Relaxed structures from a DFT study of the aqueous equilibrium [Ni(C2H6O7P2)(H2O)4] ⇌ [Ni(C2H5O7P2)(H2O)4]⁻ + H⁺; ligand, in any protonation state: 1-hydroxyethane-1,1-diphosphonate

They can include metastable forms and fragments. Learned potentials proposed many of the starting structures.

A dissolved species (2 C, 14 H, 1 Ni, 11 O and 2 P atoms, triplet), relaxed in B3LYP-D4 in a continuum of water:
30
pbc="F F F"
Ni -0.125 1.395 1.053
O -0.681 -0.601 1.164
P 0.23 -1.667 0.593
O -0.439 -3.05 1.052
O 1.685 -1.599 0.976
C 0.175 -1.6 -1.266
C -0.809 -2.595 -1.876
O 1.489 -1.886 -1.769
P -0.248 0.137 -1.766
O 0.544 1.091 -0.883
O -1.731 0.364 -1.822
O 0.299 0.243 -3.273
H -0.496 -3.622 -1.638
H -0.833 -2.48 -2.971
H -1.823 -2.436 -1.487
O -0.753 1.786 3.019
O -2.08 1.809 0.403
O 1.783 0.959 1.82
O 0.369 3.43 0.881
H 0.087 -3.844 0.852
H 2.129 -1.688 -1.061
H 1.25 0.05 -3.359
H -1.671 1.514 3.182
H -0.225 1.306 3.677
H -2.14 1.334 -0.47
H -2.199 2.75 0.198
H 1.957 0.017 1.56
H 2.475 1.484 1.385
H 0.992 3.594 0.154
H 0.791 3.805 1.671

A dissolved species (2 C, 12 H, 1 Ni, 10 O and 2 P atoms, triplet), relaxed in B3LYP-D4 in a continuum of water:
27
pbc="F F F"
Ni 1.277 -0.034 0.654
O -0.219 -1.276 1.347
P -1.627 -0.936 0.861
O -2.32 -2.229 0.218
O -2.565 -0.334 1.852
C -1.294 0.194 -0.579
C -2.538 0.856 -1.144
O -0.341 1.177 -0.077
P -0.304 -0.754 -1.832
O -1.001 -2.046 -2.124
O 1.105 -0.789 -1.267
O -0.316 0.103 -3.187
H -3.065 1.409 -0.352
H -3.223 0.096 -1.547
H -2.272 1.554 -1.951
O 2.768 1.27 0.002
O 1.312 0.979 2.478
O 2.739 -1.414 1.188
H -1.904 -2.45 -0.658
H -0.774 1.778 0.555
H 0.263 0.885 -3.173
H 2.838 1.269 -0.967
H 2.608 2.197 0.245
H 2.177 1.002 2.919
H 0.709 0.567 3.119
H 2.425 -2.05 1.852
H 3.543 -1.023 1.567

A dissolved species (2 C, 14 H, 1 Ni, 11 O and 2 P atoms, triplet), relaxed in B3LYP-D4 in a continuum of water:
30
pbc="F F F"
Ni 1.517 -0.682 0.358
O 0.859 1.187 -0.271
P -0.235 1.28 -1.317
O -0.348 2.795 -1.827
O -0.09 0.415 -2.539
C -1.859 0.833 -0.532
C -2.631 2.044 -0.013
O -2.667 0.161 -1.511
P -1.522 -0.368 0.845
O -0.449 -1.341 0.375
O -1.254 0.326 2.149
O -2.913 -1.154 1.009
H -2.025 2.621 0.698
H -3.55 1.719 0.497
H -2.907 2.696 -0.855
O 1.751 -1.319 -1.631
O 1.39 0.023 2.331
O 2.136 -2.56 1.071
O 3.517 -0.035 0.321
H -0.262 3.473 -1.134
H -2.07 -0.248 -2.163
H -3.251 -1.532 0.177
H 1.089 -0.786 -2.147
H 1.487 -2.246 -1.743
H 1.621 -0.665 2.976
H 0.416 0.193 2.456
H 1.393 -3.185 1.096
H 2.815 -2.992 0.528
H 4.053 -0.476 -0.358
H 3.991 -0.181 1.156

A dissolved species (2 C, 14 H, 1 Ni, 11 O and 2 P atoms, triplet), relaxed in B3LYP-D4 in a continuum of water:
30
pbc="F F F"
Ni 1.549 -0.651 0.387
O 0.871 1.211 -0.234
P -0.235 1.301 -1.264
O -0.317 2.859 -1.63
O -0.091 0.447 -2.496
C -1.852 0.819 -0.481
C -2.662 2.012 0.019
O -2.634 0.108 -1.453
P -1.487 -0.361 0.906
O -0.41 -1.327 0.433
O -1.213 0.35 2.2
O -2.868 -1.161 1.093
H -2.083 2.607 0.738
H -3.582 1.665 0.513
H -2.94 2.655 -0.829
O 1.761 -1.29 -1.604
O 1.439 0.059 2.36
O 2.192 -2.521 1.096
O 3.544 0.009 0.322
H -0.911 3.071 -2.371
H -2.022 -0.264 -2.115
H -3.204 -1.557 0.269
H 1.096 -0.759 -2.116
H 1.495 -2.217 -1.712
H 1.677 -0.626 3.005
H 0.465 0.226 2.492
H 1.454 -3.152 1.137
H 2.866 -2.951 0.544
H 4.073 -0.432 -0.362
H 4.029 -0.132 1.151

A dissolved species (2 C, 16 H, 1 Ni, 12 O and 2 P atoms, triplet), relaxed in B3LYP-D4 in a continuum of water:
33
pbc="F F F"
Ni -1.871 0.519 0.674
O -0.01 -2.444 0.471
P 0.282 -1.429 -0.595
O 0.512 -2.18 -1.992
O -0.785 -0.365 -0.787
C 1.891 -0.544 -0.321
C 3.056 -1.527 -0.236
O 1.809 0.19 0.922
P 2.07 0.7 -1.694
O 1.644 0.054 -2.983
O 1.4 1.957 -1.204
O 3.642 1.064 -1.754
H 3.181 -2.074 -1.18
H 2.877 -2.257 0.567
H 3.988 -0.985 -0.017
O -0.502 0.419 2.253
O -3.16 1.537 1.979
O -1.011 2.314 0.028
O -2.478 -1.411 1.315
O -3.444 0.627 -0.721
H 0.879 -1.523 -2.642
H 1.705 1.134 0.698
H 4.183 0.41 -2.228
H 0.398 0.218 1.892
H -0.708 -0.303 2.867
H -4.019 1.1 2.103
H -2.792 1.633 2.873
H -0.819 2.941 0.741
H -0.141 2.147 -0.426
H -1.692 -1.967 1.086
H -3.21 -1.77 0.789
H -3.138 0.283 -1.577
H -3.74 1.534 -0.903

A dissolved species (2 C, 14 H, 1 Ni, 11 O and 2 P atoms, triplet), relaxed in B3LYP-D4 in a continuum of water:
30
pbc="F F F"
Ni 0.699 -0.982 -1.126
O -1.347 -0.995 -0.837
P -1.678 -0.779 0.636
O -3.185 -0.33 0.834
O -1.372 -1.948 1.528
C -0.645 0.698 1.105
C -0.541 0.86 2.619
O 0.649 0.339 0.553
P -1.314 2.243 0.286
O -0.843 3.469 1.223
O -0.702 2.406 -1.076
O -2.815 2.193 0.413
H -1.519 1.128 3.046
H -0.202 -0.079 3.076
H 0.173 1.658 2.868
O 0.489 0.565 -2.47
O 2.781 -0.806 -1.245
O 0.892 -2.621 0.18
O 0.645 -2.334 -2.714
H 1.69 -2.561 0.729
H 1.345 0.917 -2.757
H 3.23 -1.628 -1.505
H 1.18 -3.133 -2.576
H 1.285 1.07 0.625
H -3.278 0.658 0.635
H 0.952 -1.959 -3.556
H 0.074 3.753 1.07
H 3.194 -0.549 -0.403
H 0.128 -2.563 0.812
H 0.033 1.311 -1.974

A dissolved species (2 C, 16 H, 1 Ni, 12 O and 2 P atoms, triplet), relaxed in B3LYP-D4 in a continuum of water:
33
pbc="F F F"
Ni -0.659 1.28 -1.4
O -1.025 0.294 0.334
P -0.823 -1.192 0.564
O -1.757 -1.662 1.783
O -1.129 -2.073 -0.611
C 0.913 -1.44 1.167
C 1.148 -2.891 1.576
O 1.795 -1.121 0.06
P 1.35 -0.234 2.525
O -0.052 -0.005 3.32
O 1.694 1.047 1.808
O 2.35 -0.822 3.468
H 2.203 -3.037 1.848
H 0.524 -3.159 2.44
H 0.9 -3.567 0.744
O -2.039 -0.045 -2.306
O -0.426 2.482 -3.1
O -2.221 2.588 -0.861
O 0.751 2.386 -0.332
O 0.879 0.079 -2.179
H -1.886 -0.189 -3.253
H -1.253 2.667 -3.574
H 1.545 2.606 -0.842
H -2.629 2.267 -0.04
H 0.553 -0.506 -2.881
H -1.911 3.485 -0.652
H 2.177 -0.239 0.237
H -1.564 -1.146 2.592
H -0.042 -0.396 4.21
H 1.224 -0.52 -1.473
H 1.072 1.868 0.458
H 0.171 2.102 -3.765
H -1.832 -0.907 -1.865

A dissolved species with 12 outer waters (2 C, 38 H, 1 Ni, 23 O and 2 P atoms, triplet), relaxed in B3LYP-D4 in a continuum of water:
66
pbc="F F F"
Ni 0.955 -0.075 0.727
O 0.68 1.951 0.307
P -0.363 2.405 -0.713
O -0.219 3.956 -0.968
O -0.306 1.637 -2.023
C -2.051 2.235 0.022
C -2.383 3.403 0.95
O -3.019 2.254 -1.032
P -2.131 0.62 0.971
O -1.086 -0.32 0.374
O -1.984 0.866 2.45
O -3.572 0.036 0.698
H -1.617 3.519 1.727
H -3.353 3.232 1.439
H -2.441 4.333 0.368
O 1.301 -0.435 -1.33
O 0.674 0.419 2.75
O 1.161 -2.129 1.146
O 3.01 0.195 1.079
H 0.66 4.228 -1.421
H -2.814 1.572 -1.69
H -3.726 -0.35 -0.235
H 0.786 0.292 -1.759
H 0.873 -1.273 -1.643
H 0.77 -0.384 3.31
H -0.281 0.667 2.817
H 0.362 -2.606 0.806
H 1.954 -2.544 0.71
H 3.546 -0.111 0.309
H 3.318 -0.326 1.837
O 2.07 4.491 -2.054
H 2.057 3.792 -2.752
H 2.603 4.104 -1.317
O 3.963 -0.784 -1.266
H 4.576 -0.429 -1.927
H 3.047 -0.576 -1.568
O -3.96 -0.932 -1.665
H -3.134 -0.775 -2.203
H -4.056 -1.896 -1.62
O -1.72 -0.494 -3.099
H -1.148 -1.263 -2.888
H -1.241 0.278 -2.721
O -2.018 -1.582 3.86
H -1.063 -1.793 3.939
H -2.043 -0.718 3.391
O 0.756 -2.104 3.833
H 1.026 -2.327 2.91
H 1.393 -2.53 4.425
O 3.069 3.31 0.219
H 2.243 2.776 0.311
H 3.781 2.654 0.177
O 1.619 2.414 -3.825
H 0.912 2.082 -3.22
H 2.296 1.72 -3.819
O -1.239 -2.969 0.18
H -1.85 -3.322 0.873
H -1.36 -1.987 0.22
O -2.871 -3.638 2.275
H -3.812 -3.514 2.076
H -2.625 -2.872 2.856
O -0.064 -2.6 -2.233
H -0.511 -2.991 -1.447
H 0.325 -3.335 -2.729
O 3.375 -3.161 0.002
H 3.707 -2.416 -0.548
H 3.194 -3.879 -0.624

A dissolved species (2 C, 13 H, 1 Ni, 11 O and 2 P atoms, charge -1, triplet), relaxed in B3LYP-D4 in a continuum of water:
29
pbc="F F F"
Ni 0.602 1.28 0.757
O 0.187 -0.53 1.592
P -1.039 -1.37 1.17
O -1.139 -2.673 1.945
O -2.303 -0.509 1.173
C -0.736 -1.957 -0.601
C -2.021 -1.897 -1.433
O -0.27 -3.318 -0.538
P 0.592 -0.94 -1.367
O 0.244 0.526 -1.146
O 0.538 -1.238 -2.955
O 1.959 -1.378 -0.922
H -2.336 -0.859 -1.613
H -2.837 -2.417 -0.908
H -1.865 -2.39 -2.404
O -1.388 1.903 0.951
O 2.627 0.659 0.679
O 1.078 3.14 -0.138
O 1.005 2.135 2.653
H -0.464 -3.614 0.375
H -0.244 -0.882 -3.41
H -1.873 1.015 1.025
H -1.707 2.312 0.132
H 3.187 1.289 0.201
H 2.567 -0.145 0.092
H 1.208 3.035 -1.095
H 1.903 3.534 0.188
H 0.575 2.994 2.797
H 1.951 2.296 2.8

A dissolved species (2 C, 11 H, 1 Ni, 10 O and 2 P atoms, charge -1, triplet), relaxed in B3LYP-D4 in a continuum of water:
26
pbc="F F F"
Ni 0.575 -0.675 1.119
O -0.942 -1.178 -0.191
P -1.797 -0.089 -0.835
O -2.881 -0.544 -1.757
O -2.469 0.794 0.335
C -0.614 1.082 -1.636
C -0.046 0.477 -2.923
O -1.337 2.292 -1.927
P 0.734 1.465 -0.404
O 0.044 1.393 0.996
O 1.313 2.8 -0.78
O 1.691 0.253 -0.409
H 0.729 1.138 -3.344
H -0.849 0.366 -3.668
H 0.403 -0.509 -2.743
O 1.34 -2.611 0.9
O 2.097 -0.332 2.534
O -0.678 -1.142 2.736
H -1.722 1.187 0.859
H -0.682 3.004 -2.022
H 1.587 -3.047 1.732
H 0.694 -3.203 0.482
H 2.895 0.005 2.094
H 1.851 0.364 3.165
H -1.555 -1.402 2.408
H -0.378 -1.889 3.28

A dissolved species (2 C, 13 H, 1 Ni, 11 O and 2 P atoms, charge -1, triplet), relaxed in B3LYP-D4 in a continuum of water:
29
pbc="F F F"
Ni 1.491 0.374 -0.467
O 0.985 -0.714 1.18
P -0.213 -1.69 1.185
O -0.378 -2.397 2.519
O -0.159 -2.607 -0.037
C -1.788 -0.651 1.066
C -2.821 -1.322 0.154
O -2.329 -0.524 2.394
P -1.363 1.031 0.468
O -0.494 0.894 -0.776
O -2.806 1.604 0.021
O -0.788 1.905 1.554
H -3.786 -0.8 0.23
H -2.499 -1.312 -0.896
H -2.966 -2.369 0.46
O 2.011 1.597 -2.117
O 1.313 -1.303 -1.713
O 3.543 -0.101 -0.222
O 1.77 2.029 0.82
H -1.86 -1.198 2.927
H -2.828 2.573 -0.066
H 2.459 1.12 -2.835
H 1.208 1.966 -2.521
H 0.805 -1.092 -2.512
H 0.715 -1.906 -1.157
H 3.849 -0.746 -0.88
H 4.138 0.66 -0.317
H 0.855 2.13 1.208
H 1.938 2.848 0.331

A dissolved species (2 C, 13 H, 1 Ni, 11 O and 2 P atoms, charge -1, triplet), relaxed in B3LYP-D4 in a continuum of water:
29
pbc="F F F"
Ni 1.464 0.275 -0.569
O 0.995 -0.767 1.12
P -0.228 -1.709 1.192
O -0.359 -2.385 2.545
O -0.25 -2.65 -0.013
C -1.778 -0.627 1.115
C -2.866 -1.285 0.259
O -2.261 -0.46 2.46
P -1.329 1.03 0.467
O -0.517 0.843 -0.809
O -2.771 1.639 0.068
O -0.683 1.906 1.511
H -3.812 -0.734 0.363
H -2.586 -1.305 -0.804
H -3.029 -2.321 0.592
O 1.926 1.402 -2.304
O 1.192 -1.419 -1.771
O 3.51 -0.256 -0.411
O 1.846 1.937 0.685
H -1.79 -1.138 2.988
H -2.767 2.607 -0.031
H 1.198 2.007 -2.522
H 2.71 1.97 -2.218
H 0.664 -1.211 -2.557
H 0.599 -1.995 -1.182
H 3.856 -0.666 -1.22
H 4.1 0.494 -0.233
H 0.948 2.071 1.102
H 2.021 2.746 0.178

A dissolved species (2 C, 13 H, 1 Ni, 11 O and 2 P atoms, charge -1, triplet), relaxed in B3LYP-D4 in a continuum of water:
29
pbc="F F F"
Ni -0.171 0.24 1.609
O 3.003 0.345 -1.538
P 1.79 -0.2 -0.823
O 1.279 0.756 0.278
O 1.956 -1.632 -0.278
C 0.379 -0.408 -2.055
C 0.583 0.389 -3.34
O 0.291 -1.811 -2.385
P -1.226 0.036 -1.265
O -1.305 -0.621 0.107
O -1.501 1.515 -1.299
O -2.331 -0.655 -2.219
H -0.265 0.246 -4.027
H 1.502 0.053 -3.843
H 0.678 1.462 -3.125
O -1.055 2.138 1.259
O 0.688 -1.643 1.974
O 0.958 1.039 3.212
O -1.693 -0.151 3.03
H 0.766 -2.277 -1.668
H -2.179 -1.608 -2.347
H -1.893 2.245 1.736
H -1.301 2.082 0.295
H 1.322 -1.609 2.707
H 1.243 -1.759 1.133
H 1.794 1.399 2.872
H 0.52 1.789 3.645
H -2.438 -0.615 2.615
H -1.393 -0.745 3.737

A dissolved species (2 C, 11 H, 1 Ni, 10 O and 2 P atoms, charge -1, triplet), relaxed in B3LYP-D4 in a continuum of water:
26
pbc="F F F"
Ni -0.759 -0.779 -1.04
O -1.288 0.978 -0.109
P -0.215 1.843 0.553
O -0.698 3.078 1.242
O 0.859 2.279 -0.573
C 0.75 0.731 1.679
C 1.954 1.449 2.277
O -0.121 0.345 2.76
P 1.207 -0.81 0.724
O 1.319 -0.351 -0.762
O -0.105 -1.637 0.768
O 2.427 -1.463 1.304
H 2.472 0.783 2.983
H 1.637 2.355 2.815
H 2.666 1.743 1.493
O -0.926 0.144 -2.919
O -0.377 -2.58 -2.066
O -2.78 -1.336 -1.004
H 1.248 1.441 -0.935
H -0.68 -0.381 2.43
H -1.732 -0.095 -3.406
H -0.973 1.109 -2.813
H 0.044 -3.219 -1.468
H 0.255 -2.465 -2.794
H -3.26 -0.881 -0.292
H -2.925 -2.283 -0.845

A dissolved species (2 C, 15 H, 1 Ni, 12 O and 2 P atoms, charge -1, triplet), relaxed in B3LYP-D4 in a continuum of water:
32
pbc="F F F"
Ni 1.619 0.172 -1.023
O -0.777 0.974 3.044
P -1.418 1.462 1.737
O -0.417 2.225 0.841
O -2.71 2.237 1.921
C -1.855 -0.162 0.891
C -3.08 -0.792 1.567
O -2.162 0.059 -0.503
P -0.398 -1.293 1.021
O 0.889 -0.551 0.702
O -0.613 -2.537 0.201
O -0.365 -1.63 2.589
H -2.944 -0.891 2.651
H -3.277 -1.793 1.15
H -3.959 -0.158 1.384
O 0.92 -1.585 -1.99
O 3.454 -0.773 -0.572
O -0.055 1.272 -1.584
O 2.136 1.836 0.183
O 2.574 0.919 -2.734
H -2.536 -0.758 -0.871
H -0.451 -0.738 3.046
H 0.345 -1.409 -2.752
H 0.35 -2.06 -1.336
H 3.36 -1.248 0.269
H 3.701 -1.454 -1.219
H -0.222 1.807 -0.753
H -0.837 0.677 -1.533
H 2.388 2.629 -0.315
H 1.243 2.045 0.589
H 1.946 1.234 -3.404
H 3.147 0.285 -3.196

A dissolved species (2 C, 13 H, 1 Ni, 11 O and 2 P atoms, charge -1, triplet), relaxed in B3LYP-D4 in a continuum of water:
29
pbc="F F F"
Ni -0.262 0.2 1.588
O 2.974 0.282 -1.498
P 1.75 -0.261 -0.8
O 1.205 0.712 0.269
O 1.917 -1.679 -0.222
C 0.37 -0.504 -2.057
C 0.585 0.284 -3.346
O 0.313 -1.912 -2.377
P -1.259 -0.084 -1.303
O -1.347 -0.715 0.08
O -1.572 1.387 -1.367
O -2.328 -0.819 -2.265
H -0.247 0.121 -4.048
H 1.519 -0.04 -3.827
H 0.657 1.361 -3.139
O -1.266 2.026 1.208
O 0.624 -1.652 2.016
O 0.857 1.095 3.15
O -1.779 -0.261 2.994
H 0.772 -2.365 -1.641
H -2.134 -1.764 -2.39
H -1.435 1.974 0.226
H -0.674 2.785 1.329
H 1.251 -1.581 2.752
H 1.189 -1.782 1.184
H 1.655 1.506 2.781
H 0.393 1.811 3.614
H -1.439 -0.644 3.818
H -2.287 0.52 3.268

A dissolved species with 12 outer waters (2 C, 37 H, 1 Ni, 23 O and 2 P atoms, charge -1, triplet), relaxed in B3LYP-D4 in a continuum of water:
65
pbc="F F F"
Ni -0.559 0.196 1.233
O 2.783 -0.087 -1.775
P 1.58 -0.605 -1.004
O 0.969 0.497 -0.122
O 1.854 -1.886 -0.204
C 0.26 -1.161 -2.225
C 0.549 -0.706 -3.653
O 0.235 -2.606 -2.189
P -1.398 -0.567 -1.675
O -1.567 -0.941 -0.201
O -1.599 0.894 -1.985
O -2.46 -1.376 -2.542
H -0.241 -1.054 -4.335
H 1.51 -1.12 -3.988
H 0.603 0.389 -3.712
O -1.546 1.932 0.496
O 0.399 -1.552 1.959
O 0.42 1.388 2.679
O -2.152 -0.103 2.564
H 0.75 -2.86 -1.395
H -2.471 -2.37 -2.396
H -1.721 1.675 -0.446
H -0.974 2.735 0.411
H 0.998 -1.311 2.707
H 0.996 -1.817 1.201
H 1.006 2.036 2.21
H -0.248 1.883 3.211
H -2.127 -1.023 2.923
H -2.1 0.515 3.321
O -0.067 4.132 -0.157
H -0.057 3.844 -1.113
H -0.466 5.014 -0.135
O 1.919 -0.5 3.979
H 1.582 -0.69 4.868
H 1.434 0.305 3.684
O 2.753 2.523 -2.344
H 2.93 2.951 -1.492
H 2.791 1.548 -2.139
O 4.399 -1.684 -3.209
H 3.813 -1.062 -2.7
H 5.289 -1.312 -3.131
O -1.762 2.223 4.055
H -1.865 2.603 4.94
H -2.424 2.672 3.471
O -2.237 -3.973 -2.043
H -1.278 -3.775 -2.062
H -2.487 -3.889 -1.095
O 3.782 -3.596 -1.201
H 3.091 -3.022 -0.795
H 4.109 -3.045 -1.943
O 2.041 2.728 0.963
H 1.416 3.397 0.61
H 1.807 1.914 0.45
O 0.047 3.026 -2.603
H 1.003 2.781 -2.564
H -0.456 2.198 -2.42
O -2.928 -3.14 0.54
H -3.875 -2.938 0.519
H -2.476 -2.294 0.275
O -1.802 -2.788 3.076
H -2.299 -3.048 2.268
H -0.917 -2.551 2.717
O -3.423 3.137 2.102
H -2.868 2.658 1.441
H -4.266 2.658 2.118

A dissolved species with 12 outer waters (2 C, 37 H, 1 Ni, 23 O and 2 P atoms, charge -1, triplet), relaxed in B3LYP-D4 in a continuum of water:
65
pbc="F F F"
Ni -0.258 0.138 1.549
O 2.275 0.504 -2.156
P 1.291 -0.206 -1.242
O 0.861 0.71 -0.08
O 1.786 -1.568 -0.732
C -0.267 -0.663 -2.183
C -0.335 -0.022 -3.567
O -0.263 -2.1 -2.332
P -1.753 -0.205 -1.18
O -1.595 -0.785 0.225
O -2.027 1.274 -1.233
O -2.982 -0.934 -1.895
H -1.251 -0.334 -4.09
H 0.534 -0.335 -4.163
H -0.33 1.074 -3.494
O -1.369 1.947 1.309
O 0.732 -1.703 1.713
O 1.165 1.101 2.823
O -1.329 -0.323 3.265
H 0.444 -2.427 -1.736
H -2.951 -1.944 -1.899
H -1.702 1.853 0.38
H -0.81 2.763 1.291
H 1.503 -1.614 2.32
H 1.146 -1.804 0.812
H 1.719 1.741 2.309
H 0.762 1.605 3.548
H -1.521 -1.289 3.385
H -2.194 0.147 3.281
O 4.127 -1.074 -3.387
H 3.439 -0.516 -2.944
H 4.477 -1.628 -2.674
O -3.488 1.35 2.932
H -3.648 1.983 3.648
H -2.815 1.776 2.352
O -2.679 -3.132 0.929
H -2.306 -2.242 0.687
H -3.632 -2.983 1.028
O 2.399 2.58 0.922
H 3.293 2.465 0.547
H 1.854 1.911 0.417
O 0.198 4.143 0.91
H 1.121 3.798 0.962
H 0.182 4.972 1.411
O 4.405 1.416 -0.682
H 5.165 1.623 -1.245
H 3.677 1.144 -1.299
O -0.462 3.498 -1.814
H -0.974 2.674 -1.662
H -0.241 3.808 -0.914
O -2.624 -3.542 -1.856
H -2.625 -3.628 -0.876
H -1.696 -3.313 -2.076
O 4.166 -1.079 0.637
H 3.352 -1.34 0.144
H 4.387 -0.202 0.254
O -1.772 -2.989 3.524
H -2.504 -3.207 4.12
H -2.121 -3.159 2.614
O -4.175 0.179 -4.196
H -5.036 0.509 -3.901
H -3.767 -0.199 -3.39
O 3.017 -1.03 3.151
H 3.501 -0.98 2.29
H 2.528 -0.186 3.208
